Relaxed structures: R-3 CrBr3(0001) on Fm-3m Cs2GeF6(111)

1 cell of CrBr3(0001) on 1 of Cs2GeF6(111), with [11-20] along [10-1]; the film is strained by −1.2% and −1.2% in the plane and +1.3% along its normal. The learned potential PET-MAD placed the film on the substrate, for up to three pairs of terminations. DFT then relaxed up to 6 Å on each side of the interface, with the rest of the substrate held and the rest of the film rigid, and the same atoms of each slab alone.

The interface (18 Br, 6 Cr, 8 Cs, 24 F and 4 Ge atoms), relaxed in r2SCAN+rVV10:
60
Lattice="6.248 0 0 -3.124 5.4109 0 0 0 50.4" pbc="T T F"
Cs 0.001 3.604 7.038
F 1.285 0.745 7.241
F 4.955 0.741 7.242
F 3.121 3.922 7.241
Ge 6.247 0 8.257
F -0.006 1.473 9.316
F -1.85 4.674 9.315
F 1.847 4.672 9.315
Cs 3.127 1.805 9.595
Cs 0 0 12.15
F 3.124 0.324 12.379
F 1.842 2.544 12.379
F 4.406 2.544 12.379
Ge 3.124 1.804 13.425
F 1.842 1.064 14.472
F 4.406 1.064 14.472
F 3.124 3.284 14.472
Cs 0 3.607 14.701
Cs 3.124 1.804 17.251
F 0 2.127 17.48
F -1.282 4.347 17.48
F 1.282 4.347 17.48
Ge 0 3.607 18.527
F -1.282 2.867 19.573
F 1.282 2.867 19.573
F 0 5.087 19.573
Cs 0 0 19.802
Cs 0.021 3.59 22.37
F 1.3 0.718 22.638
F 5.002 0.716 22.622
F 3.155 3.924 22.622
Ge -3.102 5.39 23.695
F 0.008 1.461 24.716
F -1.82 4.646 24.718
F 1.85 4.639 24.693
Cs 3.143 1.786 24.839
Br 1.327 1.189 28.049
Br -1.622 3.084 28.049
Br 1.335 4.994 28.049
Cr -0.694 1.285 29.507
Cr -0.694 4.893 29.499
Br 3.524 1.184 30.956
Br 0.233 3.094 30.956
Br -2.716 4.989 30.956
Br 1.335 1.387 34.252
Br 4.451 2.992 34.252
Br 1.502 4.888 34.252
Cr -0.694 1.285 35.702
Cr 2.429 3.089 35.71
Br 3.532 1.382 37.159
Br 0.4 2.987 37.159
Br 3.357 4.897 37.159
Br 1.502 1.28 40.455
Br -1.789 3.19 40.455
Br 1.327 4.796 40.455
Cr 2.429 3.089 41.905
Cr -0.694 4.893 41.913
Br 3.357 1.29 43.362
Br 0.408 3.185 43.362
Br -2.724 4.791 43.362

The strained slab of R-3 CrBr3(0001) alone (18 Br and 6 Cr atoms), relaxed in r2SCAN+rVV10:
24
Lattice="6.248 0 0 -3.124 5.4109 0 0 0 28.8" pbc="T T F"
Br 1.327 1.189 6.743
Br -1.622 3.084 6.743
Br 1.335 4.994 6.743
Cr -0.694 1.285 8.201
Cr -0.694 4.893 8.193
Br 3.524 1.184 9.65
Br 0.233 3.094 9.65
Br -2.716 4.989 9.65
Br 1.335 1.387 12.946
Br 4.451 2.992 12.946
Br 1.502 4.888 12.946
Cr -0.694 1.285 14.396
Cr 2.429 3.089 14.404
Br 3.532 1.382 15.854
Br 0.4 2.987 15.854
Br 3.357 4.897 15.854
Br 1.502 1.28 19.149
Br -1.789 3.19 19.149
Br 1.327 4.796 19.149
Cr 2.429 3.089 20.599
Cr -0.694 4.893 20.607
Br 3.357 1.29 22.057
Br 0.408 3.185 22.057
Br -2.724 4.791 22.057
